Relaxed point defects in SrNb2O6 (P21/c)

Each is one defect in a periodic cell, named by the atoms that it adds and removes. Nearby atoms may have rearranged, and its site needn't be the most stable one. Unless it was free, the lattice is the bulk crystal's, which may come from another functional.

One interstitial Co atom (CoNb16O48Sr8, charge +3), loosely relaxed in r2SCAN:
73
Lattice="7.717 -5.6007 0.0029 7.717 5.6007 0.0029 -0.0649 0 11.0457" pbc="T T T"
O 7.45 -4.056 0.319
O 11.825 1.552 0.31
Sr 1.984 0.232 0.399
Sr 9.545 0.232 0.405
O 7.194 1.549 0.445
O 4.345 1.555 0.424
O 5.792 -1.913 1.397
O 5.77 3.502 1.508
Nb 4.005 -2.619 1.584
Nb 7.62 -2.629 1.591
Nb 11.379 -2.412 1.571
Nb 7.931 3.165 1.58
O 9.618 -3.058 1.67
Co 5.771 1.689 1.722
O 9.674 2.533 1.671
O 3.382 -0.805 2.322
O 8.166 -0.791 2.337
O 11.138 -0.661 2.321
O 8.133 4.924 2.333
O 4.388 1.949 3.02
O 7.139 1.973 3.023
O 7.268 -3.507 3.228
O 12.007 2.075 3.225
O 5.765 -0.239 3.811
O 13.465 -0.19 3.885
Nb 7.634 0.106 3.936
Nb 3.649 0.176 3.927
Nb 7.581 -5.389 4.008
Nb 11.382 0.285 4.029
O 1.903 0.857 4.084
O 9.585 0.87 4.083
Sr 5.757 3.015 5.083
Sr 5.754 -2.581 5.161
O 3.565 -1.244 5.24
O 11.267 -1.22 5.234
O 7.957 4.37 5.237
O 7.955 -1.257 5.258
O 7.415 -4.36 5.821
O 4.104 1.239 5.762
O 7.418 1.224 5.768
O 11.805 1.253 5.823
Sr 9.618 -3.007 5.96
Sr 9.605 2.61 5.974
O 5.765 -0.793 6.987
O 13.484 -0.803 6.951
Nb 3.974 -0.2 7.06
Nb 7.774 -0.163 7.095
Nb 11.706 -0.21 7.13
Nb 7.765 5.438 7.142
O 1.905 0.202 7.155
O 9.617 0.214 7.16
O 8.045 3.524 7.847
O 8.076 -2.053 7.854
O 3.398 -2.029 7.858
O 11.122 -2.049 7.853
O 4.216 0.792 8.713
O 7.271 0.77 8.737
O 7.31 -4.905 8.773
O 11.904 0.735 8.757
Nb 7.602 -2.987 9.446
O 5.724 -2.684 9.409
Nb 3.691 2.572 9.42
Nb 7.552 2.611 9.409
O 5.714 3.087 9.436
Nb 11.33 2.584 9.465
O 9.626 -3.605 9.682
O 9.521 2 9.685
Sr 5.708 -0.326 10.404
Sr 13.428 -0.191 10.645
O 3.523 -1.58 10.756
O 7.913 -1.591 10.759
O 11.2 -1.584 10.815
O 7.956 3.992 10.818

One interstitial Co atom (CoNb16O48Sr8, charge +1, atomic moments summing to 2 μB), loosely relaxed in r2SCAN:
73
Lattice="7.717 -5.6007 0.0029 7.717 5.6007 0.0029 -0.0649 0 11.0457" pbc="T T T"
O 7.438 -4.061 0.32
O 4.212 1.537 0.324
O 7.329 1.535 0.332
O 11.821 1.542 0.317
Sr 1.947 0.216 0.433
Sr 9.571 0.216 0.437
O 5.781 -1.977 1.42
O 5.772 3.641 1.46
Nb 3.949 -2.631 1.602
Nb 7.661 -2.64 1.608
Nb 11.511 -2.496 1.565
Nb 7.799 3.095 1.569
O 9.627 -3.031 1.663
O 9.649 2.564 1.663
Co 5.776 1.627 1.753
O 3.408 -0.781 2.328
O 8.119 -0.769 2.338
O 11.124 -0.694 2.337
O 8.123 4.906 2.341
O 7.28 -3.532 3.24
O 4.297 1.98 3.166
O 7.24 2.004 3.175
O 11.979 2.052 3.238
O 5.75 -0.25 3.884
O 13.462 -0.211 3.911
Nb 7.619 0.142 3.945
Nb 3.654 0.196 3.946
Nb 7.596 -5.43 3.987
Nb 11.383 0.229 4
O 1.883 0.826 4.121
O 9.593 0.829 4.13
Sr 5.752 -2.601 5.143
Sr 5.75 2.997 5.112
O 3.551 -1.252 5.258
O 7.957 -1.254 5.27
O 11.264 -1.246 5.253
O 7.955 4.349 5.253
O 7.405 -4.382 5.839
O 4.096 1.228 5.812
O 7.401 1.218 5.819
O 11.808 1.231 5.841
Sr 9.608 -3.024 5.969
Sr 9.602 2.587 5.975
O 5.759 -0.836 6.987
O 13.478 -0.836 6.965
Nb 3.971 -0.228 7.084
Nb 7.766 -0.186 7.109
Nb 11.698 -0.227 7.133
Nb 7.757 5.414 7.149
O 1.897 0.189 7.176
O 9.615 0.197 7.18
O 3.386 -2.058 7.863
O 8.07 -2.084 7.86
O 11.109 -2.062 7.865
O 8.052 3.51 7.86
O 7.253 0.738 8.731
O 4.212 0.763 8.717
O 7.278 -4.91 8.771
O 11.917 0.725 8.76
O 5.713 -2.671 9.417
Nb 7.553 2.591 9.449
O 5.705 3.036 9.433
Nb 7.591 -3.001 9.461
Nb 3.658 2.556 9.46
Nb 11.334 2.567 9.477
O 9.584 -3.641 9.66
O 9.539 1.964 9.662
Sr 5.702 -0.32 10.464
Sr 13.422 -0.212 10.653
O 3.511 -1.588 10.761
O 7.909 -1.595 10.763
O 11.191 -1.578 10.789
O 7.946 4.01 10.788

One interstitial Co atom (CoNb16O48Sr8, charge +2, atomic moments summing to 2.9 μB), loosely relaxed in r2SCAN:
73
Lattice="7.717 -5.6007 0.0029 7.717 5.6007 0.0029 -0.0649 0 11.0457" pbc="T T T"
O 7.439 -4.047 0.312
O 11.838 1.559 0.308
Sr 1.967 0.234 0.408
Sr 9.568 0.236 0.406
O 4.241 1.544 0.359
O 7.303 1.542 0.378
O 5.798 -1.914 1.4
O 5.765 3.541 1.519
O 9.625 -3.019 1.648
Nb 4.003 -2.61 1.581
Nb 7.661 -2.631 1.591
Nb 11.463 -2.422 1.567
O 9.674 2.58 1.644
Nb 7.884 3.144 1.58
Co 5.773 1.539 1.791
O 3.394 -0.779 2.317
O 8.155 -0.765 2.328
O 11.121 -0.663 2.322
O 8.127 4.924 2.331
O 4.269 1.997 3.114
O 7.271 2.025 3.122
O 7.267 -3.513 3.22
O 12.001 2.073 3.22
O 5.766 -0.15 3.764
O 13.458 -0.205 3.886
Nb 7.659 0.144 3.929
Nb 3.631 0.203 3.927
Nb 7.581 -5.405 4.004
Nb 11.399 0.264 4.022
O 1.875 0.846 4.102
O 9.602 0.86 4.108
Sr 5.756 -2.581 5.137
Sr 5.753 3.003 5.085
O 3.575 -1.241 5.232
O 7.943 -1.245 5.248
O 11.264 -1.23 5.241
O 7.953 4.36 5.24
O 7.401 -4.373 5.819
O 4.094 1.242 5.781
O 7.414 1.232 5.793
O 11.816 1.243 5.824
Sr 9.61 -3.009 5.967
Sr 9.607 2.607 5.974
O 5.763 -0.807 6.973
O 13.481 -0.822 6.95
Nb 3.974 -0.208 7.059
Nb 7.771 -0.164 7.093
Nb 11.705 -0.224 7.137
Nb 7.761 5.42 7.15
O 1.899 0.197 7.152
O 9.619 0.209 7.159
O 8.072 -2.064 7.842
O 3.395 -2.038 7.847
O 11.12 -2.049 7.869
O 8.047 3.526 7.864
O 4.214 0.781 8.702
O 7.266 0.758 8.725
O 7.291 -4.902 8.766
O 11.917 0.733 8.756
Nb 7.599 -2.984 9.442
O 5.72 -2.666 9.397
Nb 7.556 2.598 9.447
O 5.712 3.052 9.442
Nb 3.675 2.556 9.453
Nb 11.341 2.585 9.461
O 9.599 -3.617 9.658
O 9.539 1.99 9.661
Sr 5.71 -0.317 10.402
O 3.526 -1.574 10.746
O 7.913 -1.584 10.746
Sr 13.432 -0.209 10.663
O 11.205 -1.567 10.797
O 7.943 4.017 10.802

One interstitial Co atom (CoNb16O48Sr8, charge +4, atomic moments summing to 1 μB), loosely relaxed in r2SCAN:
73
Lattice="7.717 -5.6007 0.0029 7.717 5.6007 0.0029 -0.0649 0 11.0457" pbc="T T T"
O 7.453 -4.058 0.324
O 11.821 1.548 0.314
Sr 1.982 0.226 0.374
Sr 9.544 0.225 0.382
O 4.403 1.509 0.484
O 7.141 1.504 0.495
O 5.791 -1.903 1.389
O 5.772 3.473 1.495
Nb 4.007 -2.622 1.58
Nb 7.603 -2.626 1.587
Nb 11.337 -2.367 1.6
Nb 7.959 3.208 1.607
O 9.624 -3.076 1.672
Co 5.77 1.669 1.686
O 9.669 2.516 1.677
O 3.371 -0.81 2.317
O 8.182 -0.798 2.339
O 11.133 -0.642 2.323
O 8.141 4.938 2.337
O 4.418 1.95 2.993
O 7.114 1.969 2.997
O 7.266 -3.493 3.231
O 12.013 2.088 3.227
O 5.767 -0.236 3.807
O 13.465 -0.187 3.875
Nb 7.638 0.091 3.938
Nb 3.643 0.161 3.925
Nb 7.572 -5.363 4.026
Nb 11.385 0.315 4.052
O 1.906 0.861 4.078
O 9.584 0.878 4.078
Sr 5.759 3.021 5.105
Sr 5.753 -2.567 5.172
O 3.56 -1.245 5.239
O 11.271 -1.206 5.234
O 7.952 4.384 5.239
O 7.955 -1.261 5.262
O 7.408 -4.348 5.822
O 4.104 1.238 5.751
O 7.422 1.221 5.758
O 11.806 1.269 5.826
Sr 9.62 -3.003 5.947
Sr 9.599 2.619 5.972
O 5.762 -0.78 6.999
O 13.482 -0.789 6.961
Nb 3.971 -0.192 7.055
Nb 7.778 -0.164 7.09
Nb 11.705 -0.198 7.13
Nb 7.766 5.452 7.141
O 1.902 0.208 7.152
O 9.618 0.22 7.157
O 11.118 -2.049 7.834
O 8.032 3.524 7.832
O 8.076 -2.05 7.855
O 3.399 -2.024 7.859
O 4.203 0.798 8.719
O 7.28 0.774 8.743
O 7.325 -4.915 8.786
O 11.887 0.725 8.769
Nb 7.615 -2.993 9.444
O 5.725 -2.709 9.405
Nb 3.699 2.585 9.384
Nb 7.571 2.609 9.379
Nb 11.337 2.585 9.458
O 5.713 3.055 9.475
O 9.639 -3.594 9.692
O 9.511 2.007 9.689
Sr 5.707 -0.364 10.356
Sr 13.431 -0.184 10.63
O 3.523 -1.586 10.751
O 7.913 -1.595 10.757
O 11.212 -1.614 10.836
O 7.949 3.959 10.839

One interstitial Co atom (CoNb16O48Sr8, charge +4, atomic moments summing to 1 μB), loosely relaxed in HSE06:
73
Lattice="7.717 -5.6007 0.0029 7.717 5.6007 0.0029 -0.0649 0 11.0457" pbc="T T T"
O 7.468 -4.052 0.318
O 11.809 1.555 0.309
Sr 1.998 0.228 0.376
Sr 9.531 0.23 0.382
O 4.402 1.518 0.486
O 7.141 1.513 0.496
O 5.792 -1.933 1.389
O 5.768 3.447 1.506
Nb 4.018 -2.63 1.578
Nb 7.6 -2.635 1.585
Nb 11.328 -2.392 1.595
Nb 7.971 3.183 1.602
O 9.619 -3.063 1.659
Co 5.768 1.664 1.692
O 9.673 2.528 1.664
O 3.392 -0.832 2.338
O 11.15 -0.681 2.338
O 8.161 -0.82 2.357
O 8.123 4.9 2.354
O 4.41 1.939 2.98
O 7.121 1.958 2.982
O 7.283 -3.519 3.211
O 11.996 2.063 3.207
O 5.773 -0.22 3.822
O 13.47 -0.177 3.889
Nb 7.631 0.084 3.94
Nb 3.64 0.155 3.927
Nb 7.567 -5.377 4.03
Nb 11.376 0.305 4.053
O 1.911 0.83 4.076
O 9.586 0.847 4.076
Sr 5.758 3.017 5.121
Sr 5.751 -2.57 5.166
O 3.569 -1.236 5.245
O 11.281 -1.197 5.24
O 7.939 4.389 5.246
O 7.942 -1.254 5.266
O 4.094 1.228 5.749
O 7.421 -4.353 5.812
O 7.435 1.213 5.753
O 11.794 1.262 5.815
Sr 9.622 -2.996 5.944
Sr 9.598 2.627 5.974
O 5.758 -0.752 6.998
O 13.478 -0.753 6.964
Nb 3.977 -0.188 7.053
Nb 7.784 -0.155 7.086
Nb 11.709 -0.188 7.126
O 1.899 0.194 7.138
O 9.611 0.206 7.144
Nb 7.773 5.462 7.135
O 3.418 -2.006 7.881
O 8.054 -2.028 7.874
O 11.136 -2.029 7.855
O 8.013 3.547 7.852
O 11.865 0.747 8.746
O 4.189 0.817 8.698
O 7.296 0.795 8.724
O 7.35 -4.888 8.765
Nb 7.607 -2.98 9.448
O 5.73 -2.712 9.418
Nb 3.702 2.585 9.386
Nb 7.56 2.614 9.38
Nb 11.331 2.593 9.464
O 5.717 3.056 9.473
O 9.646 -3.566 9.689
O 9.511 2.036 9.686
Sr 5.707 -0.351 10.345
Sr 13.43 -0.162 10.611
O 3.537 -1.593 10.759
O 7.901 -1.601 10.765
O 11.227 -1.625 10.849
O 7.933 3.951 10.849

One interstitial Co atom (CoNb16O48Sr8, charge +3), loosely relaxed in HSE06:
73
Lattice="7.717 -5.6007 0.0029 7.717 5.6007 0.0029 -0.0649 0 11.0457" pbc="T T T"
O 7.463 -4.048 0.314
O 11.815 1.56 0.306
Sr 1.992 0.232 0.4
Sr 9.536 0.235 0.403
O 4.334 1.562 0.421
O 7.205 1.556 0.44
O 5.793 -1.944 1.398
O 5.764 3.463 1.512
Nb 4.011 -2.627 1.582
Nb 7.623 -2.639 1.589
Nb 11.379 -2.423 1.566
Nb 7.932 3.153 1.575
O 9.622 -3.039 1.656
Co 5.771 1.67 1.715
O 9.67 2.552 1.657
O 3.404 -0.825 2.341
O 11.156 -0.69 2.337
O 8.113 4.893 2.35
O 8.147 -0.812 2.356
O 4.38 1.93 2.997
O 7.147 1.953 3
O 7.286 -3.529 3.208
O 11.989 2.053 3.205
O 5.771 -0.223 3.826
O 13.471 -0.178 3.899
Nb 7.628 0.099 3.938
Nb 3.644 0.171 3.929
Nb 7.576 -5.4 4.013
Nb 11.375 0.276 4.033
O 1.908 0.827 4.081
O 9.589 0.84 4.082
Sr 5.756 3.01 5.09
Sr 5.753 -2.585 5.158
O 3.574 -1.235 5.245
O 11.277 -1.211 5.242
O 7.943 4.377 5.245
O 7.943 -1.249 5.265
O 7.427 -4.368 5.813
O 4.094 1.23 5.757
O 7.431 1.217 5.763
O 11.794 1.245 5.816
Sr 9.619 -3.001 5.961
Sr 9.605 2.618 5.979
O 5.76 -0.763 6.985
O 13.48 -0.77 6.956
Nb 3.979 -0.193 7.057
Nb 7.78 -0.154 7.092
Nb 11.712 -0.201 7.13
O 1.901 0.188 7.143
O 9.611 0.2 7.148
Nb 7.772 5.448 7.141
O 3.418 -2.009 7.88
O 8.053 -2.031 7.873
O 11.139 -2.03 7.877
O 8.024 3.547 7.869
O 4.198 0.812 8.693
O 7.289 0.792 8.719
O 11.885 0.756 8.738
O 7.332 -4.879 8.755
O 5.73 -2.689 9.42
Nb 3.688 2.575 9.425
Nb 7.545 2.616 9.414
O 5.718 3.075 9.447
Nb 7.595 -2.975 9.45
Nb 11.326 2.593 9.469
O 9.63 -3.576 9.68
O 9.525 2.028 9.681
Sr 5.707 -0.319 10.385
Sr 13.429 -0.181 10.641
O 3.537 -1.587 10.763
O 7.901 -1.596 10.768
O 11.211 -1.591 10.827
O 7.943 3.986 10.827

One interstitial Co atom (CoNb16O48Sr8, charge +2, atomic moments summing to 2.9 μB), loosely relaxed in HSE06:
73
Lattice="7.717 -5.6007 0.0029 7.717 5.6007 0.0029 -0.0649 0 11.0457" pbc="T T T"
O 7.453 -4.036 0.301
O 4.228 1.554 0.333
O 11.833 1.575 0.297
Sr 1.971 0.233 0.429
Sr 9.565 0.231 0.417
O 7.299 1.546 0.385
O 5.807 -1.933 1.408
Nb 11.531 -2.425 1.55
O 5.751 3.515 1.536
O 9.634 -2.979 1.624
Nb 4.023 -2.605 1.575
Nb 7.702 -2.641 1.587
O 9.669 2.622 1.621
Nb 7.876 3.114 1.577
Co 5.777 1.358 1.926
O 3.424 -0.788 2.335
O 8.144 -0.771 2.35
O 11.14 -0.685 2.342
O 8.087 4.893 2.347
O 4.221 1.979 3.101
O 7.317 2.025 3.124
O 7.291 -3.54 3.193
O 11.979 2.048 3.191
O 5.785 -0.06 3.685
O 13.454 -0.188 3.906
Nb 7.687 0.144 3.941
Nb 3.604 0.209 3.934
Nb 7.564 -5.422 4.003
Nb 11.392 0.249 4.023
O 1.866 0.817 4.104
O 9.606 0.845 4.115
Sr 5.751 -2.603 5.12
Sr 5.751 2.993 5.095
O 3.598 -1.235 5.231
O 7.918 -1.24 5.247
O 11.268 -1.226 5.244
O 7.937 4.363 5.245
O 7.408 -4.382 5.81
O 4.081 1.23 5.765
O 7.422 1.219 5.79
O 11.804 1.23 5.815
Sr 9.607 -3.001 5.976
Sr 9.608 2.617 5.981
O 13.475 -0.804 6.947
O 5.758 -0.788 6.966
Nb 3.986 -0.211 7.054
Nb 7.781 -0.156 7.104
Nb 11.716 -0.222 7.137
O 1.892 0.177 7.132
O 9.61 0.191 7.143
Nb 7.77 5.428 7.145
O 3.41 -2.015 7.87
O 8.051 -2.042 7.857
O 11.133 -2.022 7.899
O 8.031 3.549 7.887
O 7.305 -4.876 8.741
O 4.2 0.808 8.665
O 7.287 0.776 8.713
O 11.905 0.762 8.728
Nb 7.578 -2.97 9.448
O 5.726 -2.667 9.407
O 5.717 3.039 9.438
Nb 3.654 2.553 9.469
Nb 7.532 2.615 9.457
Nb 11.318 2.591 9.472
O 9.599 -3.599 9.654
O 9.544 2.011 9.664
Sr 5.705 -0.305 10.38
Sr 13.435 -0.189 10.649
O 7.903 -1.585 10.747
O 3.536 -1.575 10.752
O 11.23 -1.565 10.798
O 7.912 4.011 10.809

One interstitial Co atom (CoNb16O48Sr8, charge +1, atomic moments summing to 2 μB), loosely relaxed in HSE06:
73
Lattice="7.717 -5.6007 0.0029 7.717 5.6007 0.0029 -0.0649 0 11.0457" pbc="T T T"
O 7.449 -4.053 0.315
O 4.176 1.54 0.304
O 7.36 1.541 0.318
O 11.813 1.55 0.311
Sr 1.947 0.212 0.435
Sr 9.575 0.212 0.441
O 5.786 -2.005 1.421
O 5.773 3.595 1.462
O 9.634 -3.003 1.641
Nb 3.966 -2.633 1.597
Nb 7.679 -2.649 1.605
Nb 11.534 -2.511 1.558
O 9.647 2.59 1.642
Nb 7.806 3.076 1.568
Co 5.771 1.562 1.764
O 3.428 -0.8 2.351
O 8.095 -0.785 2.359
O 11.143 -0.727 2.359
O 8.102 4.871 2.362
O 7.3 -3.553 3.218
O 4.25 1.968 3.163
O 7.282 1.992 3.168
O 11.958 2.029 3.215
O 5.756 -0.223 3.894
O 13.464 -0.197 3.923
Nb 7.583 -5.444 3.992
Nb 7.613 0.135 3.952
Nb 3.638 0.192 3.953
Nb 11.371 0.218 4.004
O 1.881 0.797 4.122
O 9.596 0.803 4.133
Sr 5.751 -2.603 5.137
Sr 5.748 2.992 5.118
O 3.561 -1.245 5.266
O 7.945 -1.248 5.278
O 11.275 -1.24 5.261
O 7.939 4.353 5.262
O 7.416 -4.387 5.829
O 4.083 1.222 5.807
O 7.415 1.215 5.815
O 11.797 1.225 5.833
Sr 9.607 -3.017 5.972
Sr 9.603 2.594 5.979
O 5.755 -0.804 6.985
O 13.475 -0.806 6.968
Nb 3.978 -0.221 7.078
Nb 7.777 -0.174 7.105
Nb 11.708 -0.217 7.129
Nb 7.766 5.426 7.147
O 1.892 0.173 7.162
O 9.611 0.182 7.168
O 8.046 -2.059 7.881
O 3.406 -2.035 7.886
O 11.126 -2.038 7.887
O 8.034 3.536 7.882
O 11.901 0.749 8.739
O 4.194 0.786 8.695
O 7.273 0.761 8.715
O 7.296 -4.884 8.751
O 5.717 -2.672 9.426
O 5.709 3.016 9.442
Nb 7.578 -2.988 9.467
Nb 3.643 2.563 9.466
Nb 7.543 2.603 9.455
Nb 11.324 2.575 9.485
O 9.583 -3.615 9.651
O 9.543 1.989 9.655
Sr 5.702 -0.317 10.431
Sr 13.422 -0.21 10.653
O 3.528 -1.59 10.766
O 7.895 -1.597 10.767
O 11.209 -1.583 10.796
O 7.929 4.005 10.8
